Relaxed point defects in Ba4CuLi3P4 (P63/mmc)

Each is one defect in a periodic cell, named by the atoms that it adds and removes. Nearby atoms may have rearranged, and its site needn't be the most stable one. Unless it was free, the lattice is the bulk crystal's, which may come from another functional.

One P vacancy (Ba24Cu6Li18P23, charge +1), loosely relaxed in r2SCAN+rVV10:
71
Lattice="8.8162 0 -8.8071 -4.4081 7.6351 -8.8071 4.4081 7.6351 8.8071" pbc="T T T"
Ba 4.41 7.638 -13.217
P 4.405 5.026 -11.008
Li 2.188 6.362 -11.008
Li 6.626 6.359 -11.007
P 2.16 8.979 -11.013
P 6.647 8.972 -11.002
Li 4.405 10.198 -11.005
Ba 2.194 3.825 -8.812
Ba 6.617 3.826 -8.819
Ba -0.004 7.628 -8.815
Ba 4.403 7.636 -8.803
Ba 2.156 11.426 -8.755
Ba 6.657 11.433 -8.756
Li 6.599 1.279 -6.606
P 4.408 2.543 -6.605
P 8.814 2.613 -6.595
Cu 0.005 5.095 -6.605
Li 4.393 5.066 -6.625
Cu 8.818 5.097 -6.584
P -2.146 6.328 -6.605
P 2.147 6.33 -6.605
P 6.672 6.327 -6.595
Li -2.18 8.904 -6.63
Li 2.175 8.907 -6.584
Li 6.624 8.915 -6.607
P -0.002 10.183 -6.603
P 4.406 10.25 -6.615
P 8.815 10.18 -6.607
Cu 4.412 12.727 -6.626
Li 8.831 12.703 -6.591
P 6.553 13.964 -6.615
Ba 6.561 3.796 -4.455
Ba 8.816 7.692 -4.456
Ba -2.168 11.421 -4.456
Ba -2.201 3.826 -4.398
Ba 2.196 3.823 -4.397
Ba -0.002 7.627 -4.398
Ba 4.408 7.631 -4.406
Ba 2.212 11.457 -4.392
Ba 6.605 11.464 -4.391
Ba 4.398 15.26 -4.388
P 2.258 1.309 -2.201
Cu 4.398 2.545 -2.201
Li -0.01 2.569 -2.204
P 4.444 5.024 -2.197
P -0.003 5.091 -2.203
Li 2.194 6.355 -2.204
Li 6.626 6.356 -2.203
Li 10.999 6.355 -2.205
P 2.142 8.945 -2.203
P 6.683 8.914 -2.207
P 10.937 8.913 -2.198
Cu -0.009 10.179 -2.202
Li 4.41 10.201 -2.202
Cu 8.807 10.181 -2.201
P -0.041 12.658 -2.208
P 4.403 12.731 -2.201
Li 2.215 13.985 -2.199
Ba 2.189 3.82 -0.012
Ba 0.004 7.625 -0.012
Ba 4.411 7.636 0.004
Ba 13.221 7.631 -0.004
Ba 2.21 11.458 -0.005
Ba 8.804 7.688 0.054
Li 4.407 5.076 2.205
P 2.146 6.329 2.213
P 6.669 6.328 2.194
Li 2.192 8.932 2.185
Li 6.621 8.932 2.227
P 4.407 10.246 2.204
Ba 4.403 7.636 4.407

One P vacancy (Ba24Cu6Li18P23, charge +2, atomic moments summing to 0.2 μB), loosely relaxed in r2SCAN+rVV10:
71
Lattice="8.8162 0 -8.8071 -4.4081 7.6351 -8.8071 4.4081 7.6351 8.8071" pbc="T T T"
Ba 4.409 7.614 -13.247
P 4.405 5.024 -11.008
Li 2.194 6.366 -11.005
Li 6.619 6.363 -11.011
P 2.153 8.986 -11.015
P 6.654 8.979 -11
Li 4.405 10.024 -11.006
Ba 2.189 3.83 -8.81
Ba 6.623 3.831 -8.812
Ba -4.389 7.644 -8.778
Ba -0.004 7.622 -8.811
Ba 4.402 7.613 -8.772
Ba 2.129 11.413 -8.733
Ba 6.683 11.417 -8.735
Cu 4.413 12.728 -6.656
Li 6.605 1.277 -6.606
P 4.412 2.541 -6.605
P 8.819 2.618 -6.568
Cu 0.004 5.094 -6.605
Li 4.387 5.058 -6.621
Cu 8.819 5.094 -6.555
P -2.143 6.326 -6.604
P 2.144 6.328 -6.606
P 6.675 6.322 -6.571
Li -2.167 8.905 -6.622
Li 2.164 8.907 -6.591
Li 6.618 8.912 -6.605
P -0.002 10.188 -6.603
P 8.81 10.176 -6.606
P 4.404 10.254 -6.641
Li 8.837 12.694 -6.595
P 6.551 13.958 -6.642
Ba 6.535 3.78 -4.478
Ba 8.817 7.72 -4.476
Ba -2.139 11.412 -4.475
Ba -2.197 3.829 -4.399
Ba 2.19 3.826 -4.4
Ba 0 7.621 -4.401
Ba 4.384 7.644 -4.439
Ba 2.22 11.461 -4.399
Ba 6.597 11.47 -4.398
Ba 4.399 15.25 -4.397
P 2.259 1.309 -2.202
Cu 4.388 2.539 -2.201
Li -0.008 2.559 -2.206
P 4.445 5.014 -2.195
P -0.003 5.091 -2.199
Li 2.198 6.358 -2.205
Li 6.472 6.445 -2.203
Li 11.15 6.442 -2.203
P 2.14 8.946 -2.203
P 6.69 8.916 -2.208
P 10.929 8.916 -2.196
Cu 0.004 10.17 -2.202
Li 4.408 10.192 -2.2
Cu 8.805 10.195 -2.201
P -0.043 12.649 -2.209
P 4.404 12.73 -2.205
Li 2.208 13.99 -2.197
Ba 2.181 3.824 -0.004
Ba 0.005 7.615 -0.005
Ba 4.388 7.649 0.036
Ba 2.214 11.46 -0.003
Ba 8.808 7.718 0.073
Li 4.408 5.083 2.204
P 2.14 6.33 2.237
P 6.677 6.327 2.168
Li 2.187 8.942 2.192
Li 6.627 8.941 2.22
P 4.406 10.251 2.204
Ba 4.424 7.649 4.376

One Ba vacancy (Ba23Cu6Li18P24, charge -2), relaxed in r2SCAN+rVV10:
71
Lattice="8.8162 0 -8.8071 -4.4081 7.6351 -8.8071 4.4081 7.6351 8.8071" pbc="T T T"
Ba 4.415 7.635 -13.274
Ba 0.003 7.632 -13.211
P 4.403 5.032 -10.977
Li 6.641 6.334 -11.021
Li 2.17 6.354 -11.022
P 2.16 8.948 -10.975
P 6.668 8.929 -10.974
Li 4.421 10.22 -11.021
Ba 2.211 3.819 -8.809
Ba 6.655 3.754 -8.816
Ba -0.07 7.632 -8.813
Ba 4.411 7.634 -8.824
Ba 6.653 11.517 -8.814
Li 6.767 1.181 -6.784
Li -2.348 8.825 -6.782
Li 8.828 12.906 -6.787
P 4.442 2.531 -6.64
Cu 0.023 5.09 -6.592
Li 4.422 5.053 -6.634
Cu 8.821 5.101 -6.59
P 2.167 6.333 -6.617
P 6.668 6.332 -6.613
Li 2.177 8.922 -6.629
Li 6.648 8.926 -6.632
P -0.02 10.159 -6.639
P 4.411 10.233 -6.617
P 8.819 10.208 -6.641
Cu 4.409 12.715 -6.592
P 8.813 2.681 -6.493
P -2.076 6.3 -6.5
P 6.503 13.922 -6.493
Ba -2.201 3.818 -4.408
Ba 2.177 3.827 -4.387
Ba 6.591 3.793 -4.425
Ba 4.414 7.632 -4.406
Ba 8.832 7.6 -4.387
Ba -0.005 7.666 -4.424
Ba 6.652 11.449 -4.424
Ba 2.233 11.485 -4.384
P 2.32 1.35 -2.318
P 10.902 8.97 -2.313
P 0.012 12.589 -2.312
Cu 4.415 2.557 -2.214
P 4.415 5.036 -2.19
P 0.006 5.062 -2.171
P 8.845 5.11 -2.168
Li 2.179 6.342 -2.176
Li 6.648 6.348 -2.178
P 2.158 8.937 -2.198
P 6.659 8.938 -2.195
Cu 0.005 10.167 -2.218
Li 4.405 10.215 -2.178
Cu 8.802 10.179 -2.218
P 4.384 12.738 -2.168
Li -0.002 2.37 -2.029
Li 11.18 6.447 -2.023
Li 2.054 14.094 -2.021
Ba 2.172 3.752 0.006
Ba 6.617 3.819 0
Ba 0.005 7.633 0
Ba 4.415 7.632 0.016
Ba 8.895 7.636 0.004
Ba 2.171 11.516 0.007
Li 4.404 5.05 2.209
P 2.156 6.34 2.163
P 6.665 6.323 2.164
Li 2.184 8.935 2.212
Li 6.656 8.916 2.213
P 4.422 10.239 2.168
Ba 2.211 3.82 4.403
Ba 4.412 7.632 4.461

One Cu vacancy (Ba24Cu5Li18P24, charge -1), loosely relaxed in r2SCAN+rVV10:
71
Lattice="8.8162 0 -8.8071 -4.4081 7.6351 -8.8071 4.4081 7.6351 8.8071" pbc="T T T"
Ba 6.615 3.804 -13.182
Ba 4.412 7.585 -13.199
Li 4.399 10.21 -11.061
P 4.42 5.004 -10.982
Li 2.177 6.349 -11.008
Li 6.633 6.342 -10.955
P 6.662 8.938 -11.007
P 2.132 8.964 -11.037
Ba 2.222 3.82 -8.81
Ba -0.004 7.648 -8.81
Ba 4.363 7.662 -8.817
Ba 6.607 11.448 -8.833
Ba 8.808 15.218 -8.818
Ba 6.675 3.851 -8.689
Ba 8.817 7.559 -8.688
Li 6.595 1.195 -6.605
P 8.817 2.349 -6.605
P 4.423 2.55 -6.605
Cu 0.002 5.088 -6.604
Li 4.334 5.11 -6.605
P -2.131 6.285 -6.598
P 2.102 6.334 -6.602
P 6.445 6.458 -6.604
Li -2.184 8.83 -6.607
Li 2.161 8.934 -6.606
Li 6.556 8.96 -6.603
P -0.012 10.186 -6.604
P 8.817 10.162 -6.606
P 4.38 10.279 -6.609
Cu 4.41 12.725 -6.605
Li 8.819 12.67 -6.603
P 6.54 13.919 -6.607
Ba 6.676 3.855 -4.521
Ba 10.952 3.855 -4.52
Ba 8.821 7.562 -4.519
Ba 4.414 0.013 -4.399
Ba 2.206 3.828 -4.376
Ba -0.007 7.632 -4.377
Ba 4.358 7.65 -4.392
Ba 2.187 11.448 -4.4
Ba 6.623 11.441 -4.399
Li 6.638 6.349 -2.257
Li 10.994 6.346 -2.257
P 2.269 1.326 -2.177
Cu 4.401 2.575 -2.202
P 4.407 5.026 -2.204
P -0.004 5.091 -2.155
P 8.813 5.09 -2.246
P 2.12 8.941 -2.174
P 6.688 8.941 -2.224
P 10.963 8.942 -2.198
Cu -0.035 10.16 -2.201
Li 4.404 10.21 -2.199
Cu 8.837 10.162 -2.2
P -0.016 12.639 -2.23
P 4.405 12.726 -2.202
Li 2.225 13.982 -2.203
Li 0 2.575 -2.144
Li 2.174 6.35 -2.146
Ba 6.607 3.825 -0.028
Ba 4.448 7.649 -0.008
Ba 8.827 7.63 -0.027
Ba 2.189 11.44 -0.002
Ba 2.14 3.857 0.118
Li 4.482 5.11 2.206
P 6.714 6.335 2.2
P 2.373 6.458 2.203
Li 6.661 8.934 2.202
Li 2.26 8.958 2.2
P 4.438 10.277 2.204
Ba 4.442 7.664 4.413

One interstitial P atom (Ba24Cu6Li18P25, charge +1, atomic moments summing to 1 μB), loosely relaxed in r2SCAN+rVV10:
73
Lattice="8.8162 0 -8.8071 -4.4081 7.6351 -8.8071 4.4081 7.6351 8.8071" pbc="T T T"
Ba 4.423 7.679 -13.262
Li 2.1 6.326 -11.151
Li 6.703 6.293 -11.162
P 4.443 4.902 -11.145
P 2.134 8.915 -11.054
P 6.662 8.888 -11.056
Li 4.401 10.147 -10.819
Ba 4.401 7.216 -9.125
Ba 8.801 0.028 -8.802
Ba 6.636 3.77 -8.838
Ba 0.033 7.646 -8.82
Ba 6.607 11.5 -8.805
P 4.501 9.55 -7.463
Li 6.749 8.727 -6.797
Li 2.205 8.895 -6.681
Li 6.551 1.307 -6.594
P 4.4 2.542 -6.643
P 8.828 2.603 -6.629
Li 4.417 5.019 -6.591
Cu 0.008 5.09 -6.636
Cu 8.833 5.059 -6.63
P 6.697 6.237 -6.636
P -2.144 6.321 -6.63
P 2.156 6.282 -6.627
Li -2.144 8.926 -6.639
P 0.036 10.201 -6.612
P 8.785 10.151 -6.647
Li 8.824 12.687 -6.643
P 6.529 14.004 -6.582
Cu 4.365 13.081 -6.498
P 4.206 10.899 -5.958
Ba 0.026 7.644 -4.456
Ba 4.422 7.678 -4.531
Ba 2.21 3.808 -4.419
Ba 6.638 3.796 -4.387
Ba 10.966 3.807 -4.382
Ba 8.815 7.599 -4.434
Ba 6.765 11.458 -4.365
Ba 4.351 0.09 -4.344
Ba 1.89 11.602 -4.188
Li 4.369 10.246 -2.389
Li 2.195 6.349 -2.279
P 6.647 8.934 -2.261
Cu 8.845 10.118 -2.266
P 2.239 1.318 -2.178
Li 0.005 2.574 -2.218
Cu 4.411 2.569 -2.202
P 4.414 5.034 -2.236
P 0.018 5.07 -2.245
P 8.802 5.077 -2.181
Li 6.623 6.344 -2.24
Li 10.961 6.356 -2.195
P 2.123 8.947 -2.233
P 10.967 8.927 -2.245
Cu -0.087 10.129 -2.15
P 4.365 12.746 -2.216
P -0.086 12.693 -2.074
Li 2.211 14.041 -2.104
Ba 0.013 7.577 -0.07
Ba 4.39 7.661 -0.078
Ba 8.798 7.691 -0.068
Ba 2.214 3.822 -0.027
Ba 6.607 3.835 -0.012
Ba 2.212 11.426 -0.008
Ba 6.573 11.415 -0.05
Li 4.39 5.073 2.15
P 2.151 6.313 2.192
P 6.632 6.402 2.178
Li 2.148 8.891 2.159
Li 6.625 8.958 2.173
P 4.408 10.225 2.178
Ba 2.247 11.409 4.335
Ba 4.372 7.661 4.394

One interstitial P atom (Ba24Cu6Li18P25, charge +3), loosely relaxed in r2SCAN+rVV10:
73
Lattice="8.8162 0 -8.8071 -4.4081 7.6351 -8.8071 4.4081 7.6351 8.8071" pbc="T T T"
Ba 4.437 7.666 -13.272
P 4.43 4.906 -11.136
Li 2.108 6.323 -11.146
Li 6.699 6.302 -11.149
P 2.138 8.921 -11.009
P 6.655 8.894 -11.04
Li 4.405 10.158 -10.901
Ba 4.401 7.235 -9.113
Ba 6.632 3.774 -8.863
Ba 0.006 7.638 -8.829
Ba 6.582 11.47 -8.809
P 4.523 9.497 -7.316
Li 6.816 8.703 -6.747
Li 2.151 8.856 -6.674
P 8.794 10.152 -6.654
Li 8.816 12.677 -6.666
Li 6.54 1.325 -6.615
P 4.405 2.542 -6.648
P 8.821 2.632 -6.621
Li 4.405 5.015 -6.605
Cu -0.004 5.092 -6.642
Cu 8.836 5.062 -6.627
P 6.697 6.226 -6.643
P -2.143 6.32 -6.634
P 2.158 6.267 -6.636
Li -2.132 8.921 -6.637
P 0.043 10.208 -6.606
P 6.516 14.018 -6.58
Cu 4.378 13.126 -6.538
P 4.195 10.998 -6.006
Ba 4.414 7.617 -4.462
Ba 2.216 3.806 -4.409
Ba 6.612 3.797 -4.389
Ba 10.983 3.807 -4.383
Ba 0.007 7.637 -4.446
Ba 8.821 7.602 -4.414
Ba 6.779 11.431 -4.367
Ba 4.364 0.109 -4.332
Ba 1.888 11.599 -4.182
Li 4.373 10.251 -2.382
Li 2.177 6.342 -2.262
P 2.116 8.948 -2.258
P 6.644 8.935 -2.277
P 10.971 8.936 -2.256
Cu 8.86 10.127 -2.272
P 2.239 1.318 -2.188
Li 0.006 2.582 -2.226
Cu 4.415 2.568 -2.188
P 4.404 5.024 -2.226
P 0.011 5.07 -2.246
P 8.801 5.071 -2.189
Li 6.633 6.338 -2.233
Li 10.957 6.355 -2.192
P 4.362 12.743 -2.239
Cu -0.09 10.138 -2.146
P -0.095 12.683 -2.067
Li 2.216 14.039 -2.115
Ba 0.011 7.585 -0.083
Ba 4.391 7.656 -0.081
Ba 8.795 7.719 -0.103
Ba 6.58 11.405 -0.062
Ba -0.003 0.026 -0.004
Ba 2.221 3.818 -0.039
Ba 6.591 3.832 -0.033
Ba 2.21 11.427 -0.008
Li 4.396 5.064 2.144
P 2.147 6.313 2.189
P 6.656 6.392 2.169
Li 2.143 8.888 2.169
Li 6.639 8.971 2.178
P 4.424 10.229 2.183
Ba 2.234 11.426 4.334
Ba 4.384 7.654 4.414

One interstitial P atom (Ba24Cu6Li18P25, charge -1), loosely relaxed in r2SCAN+rVV10:
73
Lattice="8.8162 0 -8.8071 -4.4081 7.6351 -8.8071 4.4081 7.6351 8.8071" pbc="T T T"
Ba 0.049 7.615 -13.197
Ba 4.423 7.274 -12.9
Li 4.429 10.165 -11.31
P 4.374 4.907 -10.924
Li 2.122 6.316 -10.873
Li 6.726 6.354 -10.905
P 2.149 8.914 -10.926
P 6.701 8.932 -10.927
Ba 6.5 3.876 -8.863
Ba 6.599 11.47 -8.873
Ba -0.051 7.686 -8.776
Ba 4.411 7.701 -8.785
Ba 8.819 0.099 -8.664
P 9.036 3.125 -7.356
Cu 8.889 5.379 -6.805
P 6.703 6.415 -6.661
Li 6.681 8.966 -6.673
P 4.456 2.539 -6.613
Cu 0.013 5.106 -6.622
Li 4.417 5.086 -6.619
P -2.125 6.297 -6.637
P 2.155 6.348 -6.615
Li -2.271 8.986 -6.581
Li 2.172 8.952 -6.62
P 0.005 10.221 -6.624
P 8.848 10.211 -6.609
P 4.41 10.258 -6.605
Cu 4.415 12.715 -6.625
Li 8.824 12.695 -6.648
P 6.535 13.899 -6.631
Li 6.59 1.149 -6.457
P 8.756 1.916 -5.653
Ba 6.656 3.878 -4.503
Ba -0.065 7.696 -4.456
Ba 4.446 7.668 -4.461
Ba -2.154 3.813 -4.394
Ba 2.211 3.82 -4.433
Ba 8.853 7.675 -4.427
Ba 6.615 11.439 -4.419
Ba 2.197 11.487 -4.424
P 4.51 5.077 -2.358
Li 2.204 6.427 -2.356
P 2.302 1.334 -2.263
Cu 4.492 2.536 -2.271
P 0.046 5.137 -2.262
P 8.847 5.104 -2.257
Li 6.689 6.372 -2.261
P 2.176 8.972 -2.272
Li 11.032 6.366 -2.217
P 6.673 8.941 -2.21
P 10.988 8.948 -2.212
Cu 8.801 10.132 -2.188
Cu -0.009 10.222 -2.234
Li 4.408 10.222 -2.232
P 0.007 12.685 -2.218
P 4.4 12.726 -2.202
Li 2.221 14.015 -2.186
Li 0.045 2.619 -2.016
Ba 2.475 3.992 -0.201
Ba 6.682 3.834 -0.064
Ba 0.089 7.713 -0.06
Ba 8.852 7.634 -0.005
Ba 4.454 7.663 -0.021
Ba 6.593 11.435 0.023
Ba 2.205 11.476 -0.022
Li 4.451 5.108 2.212
P 6.693 6.341 2.174
P 2.231 6.453 2.184
Li 6.681 8.913 2.218
Li 2.229 8.977 2.201
P 4.438 10.255 2.178
Ba 2.191 3.86 4.292
Ba 4.433 7.671 4.441

One interstitial P atom (Ba24Cu6Li18P25, charge +2, atomic moments summing to 0.5 μB), loosely relaxed in r2SCAN+rVV10:
73
Lattice="8.8162 0 -8.8071 -4.4081 7.6351 -8.8071 4.4081 7.6351 8.8071" pbc="T T T"
Ba 4.427 7.673 -13.259
Ba 6.572 11.435 -13.182
P 4.428 4.9 -11.155
Li 2.096 6.321 -11.178
Li 6.704 6.297 -11.147
P 2.133 8.917 -11.043
P 6.663 8.887 -11.026
Li 4.402 10.148 -10.824
Ba 4.383 7.209 -9.129
Ba 8.8 0.023 -8.803
Ba 6.635 3.772 -8.848
Ba 0.032 7.644 -8.827
Ba 6.61 11.495 -8.811
P 4.547 9.532 -7.424
Li 6.788 8.691 -6.813
Li 2.194 8.902 -6.669
P 8.79 10.145 -6.651
Li 6.531 1.306 -6.595
P 4.403 2.547 -6.646
P 8.836 2.603 -6.628
Li 4.417 5.016 -6.594
Cu 8.827 5.043 -6.626
Cu 0.005 5.094 -6.64
P 6.712 6.217 -6.63
P -2.142 6.323 -6.632
P 2.165 6.284 -6.629
Li -2.139 8.919 -6.647
P 0.04 10.206 -6.607
Li 8.823 12.676 -6.637
P 6.511 13.993 -6.569
Cu 4.337 13.113 -6.514
P 4.164 10.941 -6.01
Ba 0.017 7.649 -4.451
Ba 4.435 7.664 -4.522
Ba 2.209 3.806 -4.414
Ba 6.644 3.787 -4.383
Ba 8.821 7.599 -4.429
Ba 6.749 11.435 -4.382
Ba 4.345 0.101 -4.336
Ba 1.889 11.613 -4.172
Li 4.368 10.246 -2.376
Li 2.196 6.352 -2.288
P 6.644 8.935 -2.262
P 2.117 8.951 -2.252
Cu 8.85 10.122 -2.272
P 2.233 1.323 -2.171
Li 0.003 2.58 -2.216
Cu 4.419 2.573 -2.198
P 4.413 5.032 -2.236
P 0.018 5.071 -2.249
P 8.803 5.075 -2.177
Li 6.63 6.342 -2.236
Li 10.959 6.359 -2.199
P 10.964 8.928 -2.245
P 4.36 12.746 -2.223
Cu -0.08 10.135 -2.143
P -0.089 12.687 -2.08
Li 2.214 14.045 -2.102
Ba 0.023 7.575 -0.077
Ba 4.387 7.657 -0.075
Ba 8.796 7.701 -0.077
Ba 6.575 11.419 -0.064
Ba 2.219 3.82 -0.028
Ba 6.61 3.824 -0.008
Ba 2.208 11.427 -0.009
Li 4.389 5.07 2.162
P 2.153 6.307 2.198
P 6.63 6.428 2.177
Li 2.143 8.888 2.167
Li 6.62 8.976 2.169
P 4.42 10.241 2.175
Ba 2.243 11.415 4.336
Ba 4.377 7.665 4.406

One interstitial Li atom (Ba24Cu6Li19P24, charge +1), loosely relaxed in r2SCAN+rVV10:
73
Lattice="8.8162 0 -8.8071 -4.4081 7.6351 -8.8071 4.4081 7.6351 8.8071" pbc="T T T"
Ba 6.616 3.83 -13.193
Ba 4.442 7.648 -13.224
Ba 6.61 11.439 -13.193
Li 2.227 6.311 -11.137
P 2.171 8.956 -11.108
P 4.407 5.025 -11.01
Li 4.407 10.225 -11.011
Li 6.587 6.312 -10.891
P 6.644 8.953 -10.915
Ba 0.005 7.636 -9.248
Ba 2.198 3.832 -8.827
Ba 6.6 3.798 -8.785
Ba 4.376 7.644 -8.799
Ba 6.606 11.483 -8.781
Ba 8.817 7.647 -8.701
Li 6.595 1.297 -6.6
P 4.391 2.571 -6.617
P 8.82 2.608 -6.604
Cu 0.004 5.105 -6.604
Li 4.385 5.082 -6.613
Cu 8.835 5.08 -6.604
P 6.646 6.337 -6.606
P -2.082 6.374 -6.599
P 2.079 6.38 -6.614
Li -0.012 7.623 -6.607
Li -2.205 8.929 -6.607
Li 2.205 8.929 -6.61
Li 6.63 8.93 -6.614
P -0.001 10.065 -6.608
P 4.405 10.241 -6.61
P 8.835 10.205 -6.598
Cu 4.403 12.717 -6.609
Li 8.845 12.719 -6.601
P 6.58 13.975 -6.607
Ba 6.62 3.847 -4.433
Ba 2.184 3.857 -4.419
Ba 4.406 7.641 -4.383
Ba 8.817 7.64 -4.404
Ba 2.193 11.412 -4.413
Ba 6.627 11.431 -4.43
Ba 0.006 7.638 -3.967
P 2.23 1.324 -2.301
Cu 4.398 2.609 -2.291
P 4.4 12.714 -2.294
Li 2.175 13.951 -2.328
Li -0.014 2.577 -2.212
P 4.41 5.032 -2.204
P 8.814 5.091 -2.202
Li 6.641 6.348 -2.2
Li 10.988 6.35 -2.208
P 6.663 8.942 -2.198
P 10.962 8.944 -2.204
Li 4.418 10.211 -2.193
Cu 8.807 10.176 -2.202
P -0.006 12.668 -2.204
P 0.004 5.079 -2.117
Li 2.23 6.314 -2.076
P 2.171 8.962 -2.103
Cu -0.012 10.244 -2.116
Ba 2.21 3.777 0.008
Ba 6.609 3.805 -0.023
Ba 4.438 7.636 0.029
Ba 8.814 7.641 -0.003
Ba 2.223 11.492 0.011
Li 4.409 4.996 2.2
P 2.165 6.301 2.205
P 6.654 6.296 2.194
Li 2.19 8.949 2.195
Li 6.628 8.947 2.203
P 4.409 10.265 2.2
Ba 8.812 7.649 4.295
Ba 4.377 7.636 4.371
Ba 4.412 7.644 8.783

One interstitial Ba atom (Ba25Cu6Li18P24, charge +2), loosely relaxed in r2SCAN+rVV10:
73
Lattice="8.8162 0 -8.8071 -4.4081 7.6351 -8.8071 4.4081 7.6351 8.8071" pbc="T T T"
Ba 4.442 7.686 -17.535
Ba 4.409 7.447 -13.203
Ba 6.631 3.781 -13.147
Li 4.426 10.389 -12.582
P 2.016 8.954 -11.183
P 6.769 8.959 -11.218
P 4.409 4.972 -10.964
Li 6.641 6.349 -11.005
Li 2.158 6.365 -10.991
Ba 4.412 10.103 -9.797
Ba 8.786 7.643 -8.789
Ba -0.009 7.651 -8.787
Ba 6.64 3.733 -8.738
Ba 7.007 11.614 -8.651
Ba 4.408 7.127 -8.55
P 4.417 10.246 -6.657
Cu 4.42 12.684 -6.671
P 4.371 2.498 -6.613
Cu -0.005 5.068 -6.573
P -2.122 6.319 -6.572
P 2.127 6.276 -6.581
P 6.677 6.308 -6.554
Li 2.2 8.927 -6.638
Li 6.628 8.923 -6.596
P 0.006 10.182 -6.575
P 8.842 10.182 -6.554
P 6.563 13.952 -6.567
Li 4.296 4.928 -6.471
Cu 8.813 5.082 -6.471
Li 8.927 12.683 -6.493
Li 6.58 1.279 -6.443
Li -2.175 8.931 -6.406
P 8.809 2.628 -6.319
Ba 6.333 3.907 -4.412
Ba 0.066 7.593 -4.4
Ba 8.828 7.678 -4.39
Ba 6.606 11.428 -4.352
Ba 2.259 11.466 -4.374
Ba -1.938 11.594 -4.416
Ba 2.119 3.795 -4.34
Ba 4.382 7.661 -4.329
P 8.81 5.093 -2.384
Cu 4.291 2.543 -2.199
Li -0.026 2.571 -2.154
P 4.311 5.059 -2.176
Li 6.629 6.348 -2.206
Li 10.999 6.349 -2.173
P 6.658 8.92 -2.191
P 2.156 8.955 -2.177
Cu 8.812 10.147 -2.154
Cu 0.083 10.189 -2.217
Li 4.411 10.215 -2.174
P 0.07 12.706 -2.164
P 4.416 12.728 -2.176
P 2.221 1.31 -2.143
P -0.028 5.083 -2.134
Li 2.135 6.349 -2.129
P 10.966 8.922 -2.14
Li 2.245 14 -2.147
Ba 8.812 7.603 0.011
Ba 4.363 7.68 0.023
Ba 6.572 11.374 0.011
Ba 2.269 11.455 0.026
Ba 2.106 3.802 0.08
Ba 6.226 3.992 0.124
P 6.651 6.329 2.208
P 2.131 6.358 2.186
Li 2.179 8.927 2.224
Li 6.612 8.909 2.213
P 4.397 10.233 2.246
Li 4.374 5.154 2.266
Ba 8.737 7.592 4.392
Ba 4.413 7.683 4.465

One interstitial Ba atom (Ba25Cu6Li18P24, charge +1, atomic moments summing to 0.3 μB), loosely relaxed in r2SCAN+rVV10:
73
Lattice="8.8162 0 -8.8071 -4.4081 7.6351 -8.8071 4.4081 7.6351 8.8071" pbc="T T T"
Ba 4.438 7.66 -17.527
Ba 4.402 7.458 -13.187
Ba 6.632 3.784 -13.148
Li 4.45 10.395 -12.569
P 6.747 8.964 -11.345
P 2.029 8.94 -11.137
P 4.418 4.967 -10.973
Li 2.167 6.354 -10.984
Li 6.635 6.355 -11.035
Ba 4.449 10.104 -9.756
Ba 0.001 7.646 -8.782
Ba 8.717 7.682 -8.793
Ba 6.63 3.753 -8.735
Ba 4.443 7.14 -8.573
Ba 7.04 11.578 -8.648
Li 6.584 8.935 -6.719
Cu 4.423 12.674 -6.658
P 4.373 2.493 -6.61
Cu 0.005 5.073 -6.58
P -2.121 6.318 -6.578
P 2.143 6.282 -6.571
Li 2.199 8.929 -6.629
P 0.002 10.186 -6.593
P 4.38 10.262 -6.575
P 6.563 13.946 -6.563
Li 6.585 1.27 -6.455
Li 4.32 4.942 -6.475
Cu 8.803 5.085 -6.467
P 6.664 6.288 -6.518
P 8.853 10.189 -6.528
Li 8.92 12.695 -6.474
Li -2.18 8.927 -6.369
P 8.802 2.627 -6.322
Ba 6.344 3.883 -4.388
Ba 0.082 7.586 -4.408
Ba 8.806 7.678 -4.403
Ba 6.603 11.419 -4.361
Ba 2.244 11.473 -4.366
Ba 4.349 15.222 -4.404
Ba 2.125 3.8 -4.342
Ba 4.387 7.667 -4.347
P 8.818 5.097 -2.387
Cu 4.291 2.531 -2.189
Li -0.029 2.565 -2.152
P 4.31 5.053 -2.161
Li 6.628 6.348 -2.216
Li 11.01 6.352 -2.171
P 6.657 8.922 -2.162
P 2.15 8.957 -2.168
Cu 0.064 10.181 -2.235
Li 4.406 10.211 -2.17
P 0.076 12.715 -2.172
P 4.414 12.724 -2.168
P 2.215 1.305 -2.144
P -0.035 5.084 -2.133
Li 2.126 6.354 -2.106
P 10.969 8.924 -2.132
Cu 8.811 10.141 -2.149
Li 2.242 14.001 -2.146
Ba 8.822 7.577 0.008
Ba 4.351 7.674 0.011
Ba 6.589 11.408 0.013
Ba 2.263 11.461 0.028
Ba 2.103 3.816 0.086
Ba 6.251 3.969 0.119
Li 4.378 5.161 2.249
P 6.643 6.336 2.211
P 2.125 6.364 2.181
Li 2.179 8.923 2.214
Li 6.615 8.906 2.197
P 4.4 10.231 2.24
Ba 2.469 3.972 4.376
Ba 4.409 7.679 4.455
